Relaxed structures from a DFT study of a Si dangling bond (backed by three Si, a model of the Pb1 centre) near the interface of Si4O5N2 on Si(001)

They can include metastable forms and reference structures, such as a clean host or a free molecule. Learned potentials proposed many of the starting structures, and made any amorphous part.

A periodic cell (H5N22O54Si154, net moment 1 μB), relaxed in HSE06:
235
Lattice="11.5491 0 0 0 11.5491 0 -0.5436 -0.5228 28.8671" pbc="T T T"
O 10.942 7.312 0.157
O 3.298 11.318 0.339
O 0.387 11.357 0.315
Si 10.296 11.421 0.518
Si 9.304 3.833 0.572
O 5.101 6.022 0.593
Si 4.529 7.533 0.647
Si 4.938 11.25 0.63
Si 2.194 3.546 0.66
Si 5.18 3.288 0.83
Si 9.496 7.454 0.999
Si 2.241 7.538 1.06
Si 1.839 11.342 1.127
Si 9.565 1.789 1.828
O 5.528 8.068 1.822
Si 5.45 5.245 2.034
Si 9.552 9.579 1.972
Si 5.479 1.458 2.136
Si 1.788 5.489 2.057
Si 1.841 1.816 2.241
Si 9.385 5.518 2.221
Si 5.521 9.651 2.283
Si 1.794 9.4 2.365
Si 7.58 1.716 3.265
Si 11.356 1.854 3.421
Si 11.395 5.545 3.444
Si 7.386 5.602 3.404
Si 7.606 9.64 3.386
Si 3.647 5.559 3.519
Si 11.331 9.45 3.524
Si 3.699 1.718 3.638
Si 3.674 9.553 3.728
Si 7.493 3.647 4.729
Si 7.493 7.601 4.703
Si 7.577 -0.075 4.814
Si 11.351 7.49 4.818
Si 11.362 11.443 4.788
Si 3.703 3.678 4.924
Si 11.374 3.692 4.873
Si 3.688 7.51 4.877
Si 3.636 11.436 5.048
Si 9.4 7.525 6.137
Si 1.747 3.677 6.241
Si 5.647 3.665 6.22
Si 9.406 3.693 6.165
Si 1.73 7.528 6.191
Si 5.634 7.551 6.183
Si 5.654 11.416 6.217
Si 9.471 11.435 6.191
Si 1.665 11.429 6.255
Si 9.414 5.623 7.541
Si 1.706 9.47 7.536
Si 9.44 9.472 7.508
Si 1.723 1.775 7.614
Si 5.626 1.757 7.592
Si 9.448 1.785 7.57
Si 1.742 5.623 7.58
Si 5.646 5.622 7.551
Si 5.616 9.475 7.551
Si 3.679 1.748 8.919
Si 7.534 1.751 8.944
Si 3.696 5.63 8.915
Si 7.53 5.627 8.949
Si 11.35 5.627 8.925
Si 3.647 9.492 8.869
Si 7.536 9.485 8.909
Si 11.353 9.482 8.902
Si 11.361 1.774 8.956
Si -0.177 -0.165 10.31
Si 3.659 -0.172 10.283
Si 7.524 -0.166 10.321
Si -0.177 3.692 10.291
Si 3.684 3.674 10.257
Si 7.52 3.677 10.272
Si -0.176 7.584 10.269
Si 3.659 7.594 10.251
Si 7.53 7.58 10.279
Si 9.435 3.642 11.613
Si 1.77 3.657 11.631
Si 5.597 3.681 11.624
Si 9.462 7.606 11.626
Si 5.581 7.66 11.606
Si 1.762 -0.173 11.684
Si 5.564 -0.164 11.661
Si 9.456 -0.158 11.682
Si 1.746 7.559 11.651
Si 9.482 5.613 12.836
Si 5.536 5.692 12.838
Si 5.563 1.757 13.013
Si 1.756 5.587 12.957
Si 1.746 1.756 13.054
Si 9.443 1.76 13.052
Si 1.802 9.46 13.077
Si 5.615 9.52 13.11
Si 9.448 9.492 13.074
Si 7.514 5.775 14.03
Si -0.213 5.44 14.244
Si 3.696 5.671 14.301
Si -0.184 1.712 14.435
Si 7.481 1.724 14.377
Si 3.674 1.811 14.431
Si -0.153 9.419 14.398
Si 3.712 9.455 14.524
Si 7.555 9.624 14.514
Si 7.331 3.862 15.277
Si -0.125 7.362 15.528
Si 7.531 7.541 15.58
Si 3.613 3.808 15.738
Si -0.186 -0.232 15.803
Si 3.731 -0.101 15.811
Si -0.265 3.618 15.828
Si 3.741 7.466 15.865
Si 7.617 -0.013 16.054
Si 9.065 3.862 16.745
Si 5.625 4.444 16.788
Si 9.484 7.075 16.772
Si 5.788 6.794 16.945
Si 1.692 6.874 16.919
Si 1.745 0.189 17.017
H 1.728 1.689 17.01
Si 1.705 4.371 17.056
Si 5.571 -0.037 17.31
N 9.289 5.425 17.419
Si 9.679 -0.038 17.473
O 8.294 2.754 17.761
O 1.392 7.833 18.226
O 5.355 10.119 18.209
O 6.038 3.946 18.332
N 5.642 1.347 18.423
N 9.757 7.635 18.407
O 9.467 10.232 18.447
O 10.239 1.112 18.533
O 1.977 3.712 18.543
O 6.297 6.973 18.5
Si 6.897 2.594 18.595
Si 9.695 6.013 18.951
Si 1.844 -0.047 19.354
Si 9.384 8.941 19.415
O 11.125 5.457 19.468
N 3.557 -0.097 19.61
O 3.419 8.674 19.567
Si 4.426 9.948 19.553
Si 1.814 8.374 19.682
Si 4.536 1.326 19.788
N 1.044 1.492 19.942
Si 7.141 7.07 19.884
Si 10.869 1.318 20.034
Si 1.919 3.044 20.022
N 7.8 8.673 20.016
N 1.191 9.992 20.043
O 7.405 2.307 20.094
N 8.487 5.936 20.134
N 3.478 2.526 20.567
O 1.358 7.108 20.677
O 10.379 9.03 20.745
O 7.555 -0.303 20.832
Si 0.444 5.712 20.818
O 5.41 9.713 20.81
O 10.616 -0.011 20.905
O 10.147 2.485 20.902
H 6.141 6.846 20.931
O 1.324 4.304 20.963
Si 7.011 9.743 21.077
Si 7.043 1.189 21.231
Si -0.093 10.191 21.173
N 5.364 1.169 21.334
Si 9.019 5.654 21.739
N 10.755 5.887 22.038
H 2.902 0.521 22.083
Si 3.877 1.614 22.068
O 8.647 4.159 22.221
Si 9.254 2.669 22.266
O 7.983 1.67 22.451
O 8.086 6.686 22.57
O 7.301 9.257 22.606
O 0.548 10.368 22.663
Si 7.214 7.809 23.326
O 5.627 7.425 23.381
O 3.955 2.043 23.639
O 10.162 2.432 23.57
H 1.341 4.86 23.723
Si 10.958 6.185 23.728
O 10.773 7.768 24.07
Si 1.009 10.888 24.156
N 0.861 5.504 24.335
O 2.508 -0.051 24.363
H 7.083 4.375 24.365
O 3.218 8.063 24.365
O 9.648 5.551 24.464
O 0.044 0.541 24.622
Si 4.706 7.506 24.709
Si 3.583 1.047 24.911
Si 10.486 1.661 24.947
N 7.819 7.751 24.929
N 0.88 9.48 25.12
N 7.12 4.954 25.19
Si 8.386 6.098 25.324
Si 10.904 8.763 25.347
O 4.906 0.268 25.426
O 4.618 6.026 25.395
O 9.784 9.914 25.466
O 9.213 0.918 25.618
Si 2.192 8.498 25.567
N 5.369 8.622 25.836
O 11.008 2.776 25.982
Si 1.354 5.565 25.99
Si 7.049 8.835 26.046
N 7.265 10.557 26.038
O 3.043 1.968 26.123
Si 5.748 5.147 26.191
O 1.822 7.086 26.283
Si 8.894 11.019 26.265
O 2.479 4.477 26.398
Si 5.919 -0.08 26.66
O 10.903 7.91 26.713
O 2.955 9.403 26.651
N 5.101 3.68 26.81
N 8.88 6.174 26.945
Si 3.405 3.296 27.016
N 0.004 5.253 27.015
Si 4.44 9.11 27.182
O 6.469 1.299 27.308
Si -0.4 3.612 27.349
O 6.31 6.03 27.445
Si 10.47 6.518 27.424
O 7.449 8.385 27.56
Si 6.07 2.749 27.942
N 5.09 10.541 27.89
O 9.211 11.018 27.858
Si 7.641 6.805 27.954
O 0.707 2.836 28.219
O 4.336 7.9 28.229
O 9.873 3.588 28.306
O 7.423 3.423 28.508
N 3.181 2.983 28.727

A periodic cell (H5N22O54Si154, charge -1), relaxed in HSE06:
235
Lattice="11.5491 0 0 0 11.5491 0 -0.5436 -0.5228 28.8671" pbc="T T T"
O 10.875 7.279 0.168
O 0.391 11.36 0.337
O 3.304 11.334 0.35
Si 10.303 11.411 0.529
Si 9.294 3.832 0.58
O 5.099 6.046 0.615
Si 4.939 11.247 0.646
Si 2.191 3.6 0.693
Si 4.46 7.547 0.697
Si 2.141 7.574 0.727
Si 5.173 3.303 0.84
Si 9.446 7.441 1.015
Si 1.847 11.314 1.158
Si 9.566 1.785 1.835
O 5.498 8.059 1.876
Si 5.445 5.265 2.042
Si 1.846 5.614 2.01
Si 9.561 9.568 1.983
Si 5.478 1.466 2.141
Si 1.849 1.82 2.235
Si 9.391 5.508 2.243
Si 1.852 9.302 2.289
Si 5.511 9.644 2.305
Si 7.58 1.717 3.269
Si 11.37 1.855 3.421
Si 7.386 5.595 3.413
Si 11.447 5.558 3.408
Si 7.609 9.641 3.388
Si 3.638 5.564 3.525
Si 11.395 9.438 3.483
Si 3.697 1.726 3.646
Si 3.648 9.564 3.731
Si 7.497 3.645 4.739
Si 7.502 7.601 4.704
Si 7.582 -0.077 4.817
Si 11.364 7.493 4.8
Si 11.379 11.428 4.764
Si 3.717 3.688 4.926
Si 11.39 3.71 4.851
Si 3.697 7.518 4.872
Si 3.642 11.44 5.051
Si 9.417 7.528 6.127
Si 1.756 3.681 6.234
Si 5.653 3.66 6.229
Si 9.425 3.698 6.154
Si 1.738 7.531 6.185
Si 5.64 7.553 6.181
Si 5.659 11.421 6.22
Si 9.489 11.432 6.176
Si 1.67 11.434 6.252
Si 9.425 5.627 7.534
Si 1.711 9.473 7.531
Si 5.624 9.477 7.549
Si 9.449 9.473 7.502
Si 1.727 1.779 7.61
Si 5.638 1.755 7.6
Si 9.464 1.785 7.557
Si 1.748 5.626 7.575
Si 5.653 5.624 7.55
Si 3.685 1.749 8.917
Si 7.551 1.751 8.941
Si 3.702 5.631 8.912
Si 7.54 5.629 8.944
Si 11.358 5.629 8.922
Si 3.652 9.494 8.865
Si 7.545 9.488 8.905
Si 11.361 9.485 8.899
Si 11.369 1.777 8.954
Si 3.664 7.596 10.249
Si -0.171 -0.163 10.308
Si 3.664 -0.171 10.28
Si 7.534 -0.165 10.319
Si -0.171 3.694 10.289
Si 3.69 3.675 10.255
Si 7.531 3.678 10.268
Si -0.17 7.586 10.267
Si 7.539 7.582 10.276
Si 9.443 3.645 11.614
Si 1.776 3.659 11.629
Si 5.605 3.682 11.62
Si 1.751 7.561 11.649
Si 9.469 7.609 11.626
Si 5.588 7.661 11.602
Si 1.768 -0.172 11.683
Si 5.572 -0.162 11.657
Si 9.463 -0.157 11.683
Si 9.488 5.615 12.836
Si 5.543 5.693 12.835
Si 5.569 1.758 13.011
Si 1.761 5.588 12.956
Si 1.75 1.757 13.053
Si 9.448 1.762 13.052
Si 1.806 9.462 13.077
Si 5.621 9.522 13.107
Si 9.454 9.494 13.076
Si 7.52 5.775 14.03
Si -0.207 5.442 14.245
Si 3.702 5.671 14.298
Si -0.179 1.714 14.436
Si 7.485 1.725 14.377
Si 3.678 1.812 14.43
Si -0.148 9.421 14.401
Si 3.717 9.457 14.522
Si 7.56 9.625 14.514
Si 7.335 3.863 15.278
Si -0.12 7.362 15.53
Si 7.536 7.542 15.58
Si 3.616 3.809 15.737
Si -0.183 -0.229 15.807
Si 3.734 -0.1 15.811
Si -0.261 3.619 15.829
Si 3.745 7.466 15.862
Si 7.619 -0.012 16.056
Si 9.068 3.862 16.746
Si 5.628 4.445 16.787
Si 9.488 7.075 16.773
Si 5.792 6.795 16.943
Si 1.697 6.874 16.92
Si 1.748 0.189 17.019
H 1.732 1.689 17.016
Si 1.709 4.37 17.058
Si 5.572 -0.035 17.312
N 9.292 5.426 17.421
Si 9.681 -0.036 17.477
O 8.295 2.756 17.765
O 1.398 7.833 18.227
O 5.354 10.12 18.21
O 6.038 3.947 18.332
N 5.641 1.348 18.427
N 9.759 7.636 18.409
O 9.472 10.232 18.45
O 10.237 1.112 18.543
O 1.981 3.711 18.546
O 6.3 6.977 18.498
Si 6.897 2.596 18.597
Si 9.695 6.014 18.954
Si 1.843 -0.048 19.356
Si 9.386 8.941 19.418
O 11.125 5.458 19.471
N 3.557 -0.097 19.613
O 3.42 8.674 19.572
Si 4.426 9.949 19.556
Si 1.815 8.373 19.685
Si 4.535 1.327 19.793
N 1.043 1.491 19.945
Si 7.141 7.071 19.885
Si 10.869 1.316 20.043
Si 1.919 3.044 20.026
N 7.8 8.675 20.015
N 1.191 9.99 20.044
O 7.403 2.31 20.096
N 8.484 5.936 20.133
N 3.477 2.525 20.572
O 1.357 7.107 20.677
O 10.381 9.029 20.747
O 7.555 -0.299 20.827
Si 0.439 5.712 20.826
O 5.413 9.716 20.81
O 10.619 -0.015 20.911
O 10.148 2.482 20.914
H 6.133 6.849 20.924
O 1.317 4.301 20.964
Si 7.014 9.746 21.079
Si 7.043 1.191 21.234
Si -0.09 10.187 21.18
N 5.364 1.17 21.337
Si 9.011 5.66 21.744
N 10.745 5.889 22.037
H 2.904 0.515 22.083
Si 3.876 1.611 22.076
O 8.636 4.16 22.213
Si 9.251 2.674 22.277
O 7.982 1.669 22.454
O 8.072 6.7 22.553
O 7.305 9.266 22.606
O 0.555 10.36 22.665
Si 7.21 7.817 23.332
O 5.623 7.442 23.38
O 3.952 2.042 23.643
O 10.152 2.446 23.585
Si 10.95 6.172 23.735
H 1.181 4.674 23.768
O 10.803 7.753 24.092
Si 1.008 10.887 24.164
N 0.84 5.452 24.314
O 2.506 -0.048 24.365
H 7.067 4.382 24.352
O 9.616 5.554 24.439
O 3.226 8.099 24.355
O 0.038 0.546 24.599
Si 4.702 7.519 24.712
Si 3.582 1.046 24.924
N 7.817 7.756 24.927
Si 10.483 1.659 24.958
N 0.88 9.492 25.135
N 7.1 4.96 25.178
Si 8.371 6.097 25.33
O 4.906 0.266 25.426
O 4.601 6.03 25.381
Si 10.908 8.759 25.369
O 9.785 9.912 25.461
O 9.211 0.91 25.619
Si 2.193 8.498 25.564
N 5.368 8.619 25.85
O 11.02 2.757 25.996
Si 1.329 5.542 25.976
N 7.264 10.557 26.044
O 3.036 1.964 26.131
Si 7.046 8.835 26.055
Si 5.727 5.148 26.182
O 1.783 7.07 26.195
Si 8.894 11.011 26.274
O 2.46 4.464 26.39
Si 5.914 -0.082 26.672
O 10.883 7.916 26.735
O 2.956 9.356 26.682
N 5.088 3.68 26.807
N 8.868 6.171 26.944
Si 3.391 3.296 27.031
N -0.028 5.243 26.993
Si 4.448 9.089 27.218
O 6.461 1.305 27.306
Si -0.408 3.608 27.363
O 6.295 6.032 27.425
Si 10.461 6.515 27.442
O 7.455 8.381 27.561
Si 6.057 2.754 27.949
N 5.087 10.545 27.896
O 9.222 11.012 27.862
Si 7.622 6.797 27.956
O 0.705 2.863 28.244
O 9.852 3.567 28.298
O 4.41 7.913 28.291
O 7.41 3.426 28.517
N 3.174 2.994 28.737

A periodic cell (H11N44O108Si308, charge +1), relaxed in HSE06:
471
Lattice="11.5491 11.5491 0 -11.5491 11.5491 0 -0.5436 -0.5228 28.8671" pbc="T T T"
O -0.568 7.324 0.159
O -0.63 18.826 0.159
O -11.161 11.344 0.321
O -8.25 11.315 0.346
O 0.395 11.33 0.332
O 3.307 11.294 0.349
Si -1.252 11.419 0.523
Si 10.296 11.41 0.515
Si 2.205 3.479 0.634
Si -2.241 3.826 0.574
O 5.136 6.009 0.585
Si -6.609 11.24 0.631
Si 4.953 11.255 0.632
Si -2.24 15.379 0.569
O 5.15 17.576 0.613
Si -6.976 7.535 0.674
Si 4.617 7.525 0.657
Si 2.202 15.111 0.655
Si -6.361 14.818 0.829
Si 5.19 14.846 0.827
Si -2.025 7.457 0.994
Si -2.069 18.99 0.997
Si 2.274 19.122 1.032
Si -9.71 11.325 1.131
Si 1.851 11.363 1.119
Si 2.4 7.483 1.464
O 5.638 8.086 1.78
Si -1.982 13.337 1.829
Si 9.563 13.33 1.825
O -6.001 8.069 1.864
Si -2 9.579 1.972
Si 9.561 9.568 1.97
Si -6.072 16.773 2.034
Si 1.797 17.064 2.043
Si 1.714 5.4 2.068
Si -6.063 12.997 2.142
Si 5.485 13.016 2.133
Si 5.466 16.789 2.054
Si -2.177 5.519 2.215
Si -9.716 13.346 2.248
Si 1.842 13.378 2.244
Si -2.161 17.06 2.223
Si -6.02 9.66 2.301
Si 5.57 9.665 2.276
Si 1.767 9.453 2.435
Si 1.815 20.954 2.394
Si -3.965 13.266 3.269
Si 7.582 13.269 3.267
Si -0.202 1.853 3.424
Si -4.158 5.608 3.421
Si -3.938 9.647 3.398
Si 7.633 9.647 3.405
Si -0.193 13.408 3.423
Si -0.146 17.103 3.438
Si -4.15 17.15 3.415
Si -0.199 5.541 3.479
Si 3.663 5.602 3.498
Si 3.648 17.111 3.521
Si -0.21 20.997 3.527
Si -0.255 9.461 3.562
Si -7.849 13.274 3.634
Si 3.704 13.277 3.634
Si 3.727 9.549 3.734
Si -7.864 9.568 3.751
Si -4.054 7.608 4.714
Si 7.502 7.603 4.71
Si -4.054 15.197 4.735
Si 7.494 15.198 4.736
Si -0.204 7.495 4.839
Si 11.363 11.441 4.792
Si -3.969 11.481 4.823
Si -0.194 11.461 4.808
Si 7.583 11.485 4.824
Si -0.193 19.041 4.822
Si -0.19 3.68 4.891
Si 3.676 3.69 4.914
Si 3.7 7.525 4.904
Si 3.697 15.235 4.925
Si -0.172 15.251 4.87
Si 3.695 19.064 4.886
Si 3.639 11.447 5.043
Si -7.911 11.451 5.062
Si -2.141 19.076 6.143
Si -2.154 3.69 6.181
Si 1.735 3.685 6.248
Si -2.155 7.528 6.154
Si 1.728 7.532 6.201
Si -5.912 7.556 6.192
Si 5.651 7.554 6.198
Si -5.893 11.426 6.224
Si -2.083 11.445 6.206
Si 5.657 11.418 6.219
Si 9.476 11.44 6.198
Si -5.913 15.234 6.206
Si -2.139 15.247 6.167
Si 1.745 15.23 6.244
Si 5.643 15.221 6.218
Si 1.734 19.081 6.195
Si -9.884 11.434 6.261
Si 1.67 11.43 6.257
Si -2.108 9.479 7.518
Si 1.71 9.476 7.543
Si 9.443 9.475 7.512
Si -2.131 17.174 7.545
Si 1.708 21.023 7.54
Si 1.722 1.778 7.619
Si -5.903 5.626 7.557
Si -2.136 5.624 7.552
Si 1.743 5.627 7.589
Si -5.933 9.483 7.556
Si 5.618 9.483 7.559
Si -5.934 13.321 7.587
Si -2.102 13.345 7.578
Si 1.725 13.327 7.615
Si 5.62 13.313 7.59
Si 9.446 13.333 7.582
Si -5.903 17.174 7.56
Si 1.745 17.176 7.584
Si -0.199 5.633 8.931
Si 3.697 5.633 8.922
Si -7.901 9.497 8.872
Si -4.014 9.491 8.914
Si -0.194 9.487 8.906
Si 3.65 9.496 8.875
Si 7.54 9.49 8.913
Si -7.872 13.303 8.923
Si -4.023 13.315 8.941
Si 3.678 13.302 8.923
Si 7.527 13.301 8.946
Si -0.195 17.181 8.928
Si 3.697 17.182 8.919
Si -0.192 21.035 8.904
Si -0.189 1.781 8.961
Si -4.021 5.63 8.954
Si -0.187 13.328 8.958
Si -4.015 17.178 8.952
Si -0.175 -0.161 10.312
Si -4.031 3.679 10.274
Si -0.175 3.697 10.296
Si -7.89 7.598 10.254
Si -4.021 7.583 10.282
Si -0.176 7.59 10.273
Si 3.659 7.598 10.256
Si 7.53 7.582 10.28
Si -7.89 11.381 10.285
Si -4.03 11.394 10.318
Si -0.176 11.39 10.312
Si 3.659 11.382 10.286
Si 7.522 11.387 10.325
Si -7.865 15.226 10.262
Si -4.029 15.232 10.277
Si -0.173 15.245 10.293
Si 3.685 15.227 10.261
Si -0.175 19.137 10.271
Si -2.114 3.645 11.613
Si 1.771 3.661 11.635
Si -2.089 7.611 11.626
Si -5.969 7.664 11.607
Si 5.582 7.664 11.607
Si -5.951 15.235 11.627
Si -2.11 15.195 11.613
Si 1.771 15.21 11.633
Si 5.597 15.234 11.626
Si -2.087 19.159 11.625
Si 1.746 7.562 11.652
Si -9.787 11.38 11.685
Si -5.985 11.391 11.663
Si -2.096 11.398 11.679
Si 1.762 11.381 11.685
Si 5.564 11.389 11.664
Si 9.456 11.396 11.682
Si 1.746 19.111 11.651
Si -2.067 5.617 12.834
Si -6.012 5.696 12.838
Si 5.538 5.697 12.839
Si -2.065 17.166 12.834
Si 1.757 5.591 12.958
Si -5.985 13.311 13.015
Si 5.565 13.311 13.015
Si 1.757 17.14 12.958
Si -2.105 1.764 13.052
Si 1.747 1.757 13.056
Si -9.747 9.463 13.077
Si -5.934 9.525 13.11
Si -2.104 9.497 13.072
Si 1.801 9.464 13.077
Si 5.615 9.525 13.111
Si 9.447 9.496 13.073
Si -2.105 13.314 13.051
Si 1.747 13.308 13.055
Si -4.034 5.778 14.027
Si -4.032 17.327 14.027
Si -0.213 5.442 14.24
Si -0.211 16.992 14.242
Si 3.697 5.675 14.299
Si 3.697 17.224 14.3
Si -0.183 1.712 14.435
Si -0.154 9.422 14.393
Si -4.067 13.278 14.376
Si -0.184 13.262 14.434
Si 7.482 13.279 14.376
Si -7.875 13.363 14.431
Si 3.674 13.365 14.43
Si -0.153 20.97 14.394
Si -7.837 9.459 14.523
Si 3.711 9.46 14.522
Si -3.994 9.627 14.512
Si 7.555 9.628 14.512
Si -4.22 3.867 15.274
Si -4.22 15.415 15.274
Si -0.125 7.364 15.523
Si -0.123 18.914 15.525
Si -4.017 7.543 15.577
Si 7.532 7.544 15.576
Si 3.607 3.812 15.735
Si 3.606 15.362 15.736
Si -0.267 3.619 15.824
Si -11.735 11.316 15.802
Si -0.187 11.317 15.801
Si -7.818 11.451 15.811
Si 3.731 11.452 15.808
Si -0.267 15.17 15.825
Si -7.807 7.47 15.864
Si 3.741 7.47 15.862
Si -3.932 11.54 16.052
Si 7.618 11.541 16.052
Si -2.485 3.863 16.74
Si -2.485 15.414 16.74
Si -2.064 7.077 16.767
Si -5.929 15.996 16.784
Si 5.62 15.996 16.784
Si -2.064 18.629 16.768
Si -5.761 6.796 16.943
Si 5.787 6.797 16.938
Si 1.692 6.876 16.914
Si 1.693 18.427 16.918
Si -9.805 11.74 17.015
Si 1.744 11.743 17.011
H -9.826 13.239 17.004
H 1.724 13.243 16.999
Si 1.7 4.373 17.052
Si 1.7 15.924 17.054
Si -5.977 11.512 17.309
Si 5.572 11.516 17.307
N -2.258 5.427 17.413
N -2.261 16.979 17.412
Si -1.873 11.512 17.467
Si 9.677 11.513 17.468
O -3.256 2.755 17.754
O -3.256 14.306 17.755
O 1.39 7.834 18.22
O -6.192 10.12 18.208
O 5.357 10.122 18.204
O 1.391 19.387 18.223
O -5.512 15.498 18.326
O 6.038 15.499 18.326
N -1.792 7.636 18.401
O -2.086 10.233 18.441
O 9.464 10.235 18.444
N -5.907 12.898 18.419
N 5.641 12.9 18.419
N -1.794 19.188 18.403
O -1.307 1.115 18.525
O 1.978 3.714 18.537
O -5.249 6.972 18.497
O 6.296 6.979 18.492
O -1.31 12.662 18.527
O 1.977 15.264 18.539
Si -4.653 14.146 18.591
Si 6.896 14.147 18.59
Si -1.852 6.015 18.947
Si -1.856 17.566 18.946
Si 1.844 11.505 19.347
Si -2.166 8.942 19.409
Si -9.705 11.503 19.352
Si -2.167 20.494 19.412
O -0.422 5.459 19.464
Si 4.426 9.951 19.547
O -0.427 17.008 19.462
O -8.131 8.674 19.566
O 3.419 8.676 19.558
Si -7.122 9.948 19.553
N -7.991 11.452 19.607
N 3.557 11.455 19.604
Si 1.815 8.377 19.674
Si 1.813 19.925 19.68
Si -7.012 12.876 19.784
Si 4.535 12.879 19.784
N 1.045 1.494 19.938
Si -4.406 7.069 19.882
N 1.043 13.043 19.936
Si -4.411 18.623 19.877
Si -0.679 1.321 20.027
Si 1.922 3.046 20.017
N -3.749 8.672 20.014
N 7.798 8.675 20.014
N -10.358 9.994 20.044
N 1.191 9.994 20.033
Si -0.681 12.868 20.028
Si 1.917 14.595 20.018
N -3.057 5.937 20.133
O -4.145 13.858 20.09
O 7.404 13.86 20.09
N -3.067 17.487 20.127
N -8.069 14.076 20.563
N 3.476 14.077 20.565
O 1.362 7.111 20.672
O -1.169 9.029 20.738
O 1.355 18.658 20.673
O -1.173 20.583 20.743
Si 0.449 5.714 20.811
O -6.137 9.712 20.81
O 5.408 9.716 20.806
O -3.994 11.246 20.828
O 7.554 11.248 20.831
Si 0.441 17.262 20.813
O -1.402 2.488 20.896
H -5.403 6.843 20.932
H 6.136 6.85 20.924
O -0.932 11.539 20.9
O 10.616 11.542 20.899
O -1.402 14.034 20.899
O 1.33 4.308 20.958
O 1.318 15.853 20.959
Si -4.536 9.743 21.075
Si 7.009 9.746 21.073
Si -0.093 10.191 21.162
Si -4.506 12.737 21.226
Si 7.042 12.741 21.226
Si -0.096 21.744 21.171
N -6.185 12.717 21.33
N 5.363 12.721 21.33
Si -2.522 5.654 21.735
Si -2.538 17.203 21.731
N -0.785 5.886 22.037
N -0.803 17.435 22.029
H -8.649 12.073 22.081
H 2.9 12.072 22.08
Si -7.671 13.163 22.062
Si 3.876 13.164 22.064
O -2.893 4.162 22.225
O -2.908 15.708 22.215
Si -2.293 2.668 22.261
Si -2.298 14.219 22.26
O -3.567 13.217 22.448
O 7.981 13.223 22.448
O -3.446 6.684 22.577
O -4.239 9.258 22.605
O 7.296 9.257 22.604
O -3.471 18.232 22.568
O -11.011 10.375 22.666
O 0.551 10.363 22.653
Si -4.32 7.81 23.325
Si 7.208 7.809 23.32
O -5.905 7.421 23.382
O 5.62 7.428 23.381
O -1.387 2.421 23.566
O -7.59 13.591 23.636
O 3.958 13.586 23.639
O -1.392 13.986 23.569
H 1.421 4.969 23.706
Si -0.586 6.19 23.724
H 1.261 16.297 23.72
Si -0.595 17.717 23.718
O -0.792 7.774 24.057
Si 1.007 10.884 24.144
O -0.756 19.297 24.085
Si -10.542 10.89 24.157
N 0.872 5.527 24.344
N 0.85 17.008 24.308
H -4.457 4.38 24.361
O -8.312 8.079 24.351
O 3.208 8.051 24.369
O -9.04 11.496 24.363
O 2.503 11.496 24.361
H -4.469 15.915 24.362
O -1.881 5.547 24.478
O -1.91 17.092 24.454
O 0.049 0.544 24.64
O 0.036 12.082 24.609
Si -6.831 7.508 24.704
Si 4.698 7.497 24.707
Si -1.071 1.656 24.946
N -3.719 7.751 24.932
Si -7.965 12.594 24.904
Si 3.583 12.588 24.907
Si -1.064 13.206 24.939
N -3.74 19.296 24.926
N 0.874 9.475 25.11
N 0.886 21.029 25.121
N -4.418 4.955 25.19
N -4.432 16.497 25.186
Si -3.151 6.097 25.324
Si -0.653 8.763 25.335
Si -3.168 17.643 25.314
O -6.922 6.03 25.399
O 4.611 6.013 25.387
O -6.644 11.818 25.43
O 4.902 11.8 25.426
Si -0.636 20.302 25.355
Si -9.35 8.491 25.546
O -1.768 9.914 25.47
O 9.787 9.9 25.467
Si 2.184 8.501 25.565
O -2.337 12.47 25.622
O 9.208 12.455 25.616
N -6.17 8.62 25.84
N 5.359 8.602 25.851
O -0.571 2.782 25.985
Si 1.366 5.577 25.997
Si -4.49 8.834 26.049
Si 7.043 8.825 26.048
N 7.263 10.545 26.039
N -4.281 10.556 26.047
O -0.527 14.311 25.979
Si 1.345 17.09 25.958
O -8.507 13.52 26.117
O 3.054 13.508 26.128
Si -5.791 5.15 26.188
Si -5.803 16.693 26.182
O 1.808 18.615 26.214
O 1.837 7.096 26.32
Si -2.653 11.022 26.268
Si 8.895 11.006 26.261
O 2.49 4.487 26.41
O 2.478 16.017 26.388
O 2.947 9.434 26.629
O -0.637 7.906 26.702
O -8.595 9.36 26.667
Si -5.631 11.464 26.662
Si 5.919 11.46 26.656
O -0.647 19.456 26.727
N -6.443 15.225 26.812
N 5.109 15.23 26.806
N -2.674 17.718 26.937
N 0.02 5.254 27.024
N -2.657 6.17 26.95
Si -8.137 14.843 27.006
Si 3.412 14.843 27.008
N 0 16.792 27.002
Si -7.1 9.095 27.186
Si 4.419 9.114 27.174
Si -0.399 3.614 27.346
O -5.078 12.842 27.314
O 6.459 12.837 27.312
Si -0.398 15.153 27.343
O -5.224 6.025 27.447
Si -1.069 6.519 27.421
O -5.253 17.587 27.437
Si -1.083 18.055 27.421
O -4.088 8.383 27.563
O 7.442 8.378 27.564
N -6.462 10.537 27.892
N 5.092 10.527 27.894
O -2.324 11.02 27.861
O 9.212 11.009 27.857
Si -5.472 14.295 27.938
Si 6.077 14.298 27.934
Si -3.91 18.346 27.946
Si -3.895 6.804 27.954
O 0.715 2.82 28.198
O 4.217 7.9 28.224
O 0.71 14.386 28.222
O -1.645 3.608 28.344
O -7.173 7.897 28.251
O -1.676 15.123 28.299
O -4.105 3.407 28.486
O -4.128 14.976 28.514
H 1.213 18.836 28.543
N -8.358 14.522 28.724
N 3.19 14.543 28.726
